Relaxed crystal structures

La3CrS6 (Pnnm), relaxed in r2SCAN:
{"group": "Pnnm", "cell": {"a": 13.889, "b": 16.445, "c": 3.97}, "sites": [["La", "4g", 0.2395, 0.0967, 0], ["La", "4g", 0.3223, 0.8526, 0], ["La", "4g", 0.4468, 0.2848, 0], ["Cr", "2a", 0, 0, 0], ["Cr", "2c", 0, 0.5, 0], ["S", "4g", 0.0989, 0.2449, 0], ["S", "4g", 0.1245, 0.902, 0], ["S", "4g", 0.1738, 0.4813, 0], ["S", "4g", 0.189, 0.7109, 0], ["S", "4g", 0.4221, 0.5704, 0], ["S", "4g", 0.4763, 0.0946, 0]]}

Al3BS6 (Pmn21), relaxed in r2SCAN:
{"group": "Pmn2_1", "cell": {"a": 10.786, "b": 6.813, "c": 5.955}, "sites": [["Al", "2a", 0, 0.1218, 0], ["Al", "4b", 0.3392, 0.1013, -0.0113], ["B", "2a", 0, 0.5554, 0.231], ["S", "2a", 0, 0.0949, 0.3867], ["S", "4b", 0.3353, 0.063, 0.3743], ["S", "2a", 0, 0.4379, 0.9478], ["S", "4b", 0.1526, 0.6001, 0.3487]]}

Al3BS6 (P63), relaxed in r2SCAN:
{"group": "P6_3", "cell": {"a": 9.37, "c": 6.054}, "sites": [["Al", "6c", 0.2656, 0.0909, 0], ["B", "2b", "2/3", "1/3", 0.8987], ["S", "6c", 0.262, 0.0886, 0.3805], ["S", "6c", 0.5032, 0.1205, 0.8874]]}

Al3BS6 (P63), relaxed in HSEsol:
{"group": "P6_3", "cell": {"a": 9.281, "c": 5.993}, "sites": [["Al", "6c", 0.2666, 0.0909, 0], ["B", "2b", "2/3", "1/3", 0.8963], ["S", "6c", 0.2643, 0.089, 0.3826], ["S", "6c", 0.5045, 0.1185, 0.8855]]}

Al3AsS6 (P63), relaxed in r2SCAN:
{"group": "P6_3", "cell": {"a": 9.72, "c": 6.058}, "sites": [["Al", "6c", 0.2523, 0.0729, 0], ["As", "2b", "2/3", "1/3", 0.0595], ["S", "6c", 0.2499, 0.0732, 0.379], ["S", "6c", 0.4817, 0.1215, 0.8655]]}

Al3SiS6 (P-6), relaxed in r2SCAN:
{"group": "P-6", "cell": {"a": 8.735, "c": 7.367}, "sites": [["Al", "3j", 0.2541, 0.0515, 0], ["Al", "3k", 0.2643, 0.0752, 0.5], ["Si", "2i", "2/3", "1/3", 0.1647], ["S", "3j", 0.227, 0.2859, 0], ["S", "3k", 0.2104, 0.2927, 0.5], ["S", "6l", 0.443, 0.0865, 0.2475]]}

GaAl3S6 (Pc), relaxed in r2SCAN:
{"group": "Pc", "cell": {"a": 11.277, "b": 6.465, "c": 7.05, "beta": 121.43}, "sites": [["Ga", "2a", 0, 0.0657, 0], ["Al", "2a", 0.3408, 0.0959, 0.0108], ["Al", "2a", 0.4988, 0.5666, -0.0045], ["Al", "2a", 0.8417, 0.5955, 0.0097], ["S", "2a", 0.138, 0.0844, 0.385], ["S", "2a", 0.4642, 0.0898, 0.3923], ["S", "2a", 0.7998, 0.0925, 0.371], ["S", "2a", 0.635, 0.5764, 0.3777], ["S", "2a", 0.9658, 0.5874, 0.3909], ["S", "2a", 0.3016, 0.5918, 0.3757]]}

Al3BS6 (Pc), relaxed in r2SCAN:
{"group": "Pn", "cell": {"a": 11.072, "b": 6.298, "c": 6.778, "beta": 121.41}, "sites": [["B", "2a", 0, 0.7964, 0], ["Al", "2a", 0.325, 0.873, 0.0092], ["Al", "2a", 0.4839, 0.3253, 0.987], ["Al", "2a", 0.8428, 0.3271, 0.006], ["S", "2a", 0.1165, 0.8073, 0.3415], ["S", "2a", 0.4648, 0.8944, 0.4033], ["S", "2a", 0.7792, 0.828, 0.3282], ["S", "2a", 0.6195, 0.3165, 0.3887], ["S", "2a", 0.9531, 0.3224, 0.3959], ["S", "2a", 0.3285, 0.3493, 0.369]]}

Al3BS6 (P21/c), relaxed in r2SCAN:
{"group": "P2_1/c", "cell": {"a": 9.364, "b": 6.055, "c": 18.773, "beta": 119.91}, "sites": [["Al", "4e", 0.091, 0.3507, 0.3823], ["Al", "4e", 0.1758, 0.3524, 0.2051], ["Al", "4e", 0.7349, 0.3506, 0.1624], ["B", "4e", 0.3345, 0.2477, 0.5828], ["S", "4e", 0.0868, 0.7316, 0.3805], ["S", "4e", 0.1728, 0.7331, 0.2061], ["S", "4e", 0.7367, 0.7311, 0.1632], ["S", "4e", 0.1217, 0.2404, 0.5013], ["S", "4e", 0.385, 0.2525, 0.1892], ["S", "4e", 0.4991, 0.2336, 0.0588]]}

Al3BS6 (P21), relaxed in r2SCAN:
{"group": "P2_1", "cell": {"a": 6.972, "b": 5.651, "c": 9.701, "beta": 100.46}, "sites": [["Al", "2a", 0.0818, 0, 0.3452], ["Al", "2a", 0.3105, 0.5615, 0.2409], ["Al", "2a", 0.4079, 0.5032, 0.657], ["B", "2a", 0.1862, 0.0677, 0.7477], ["S", "2a", 0.0083, 0.7101, 0.1547], ["S", "2a", 0.1398, 0.2348, 0.5639], ["S", "2a", 0.1881, 0.7316, 0.7615], ["S", "2a", 0.3055, 0.1745, 0.2251], ["S", "2a", 0.3621, 0.7529, 0.4503], ["S", "2a", 0.4306, 0.2094, 0.8453]]}
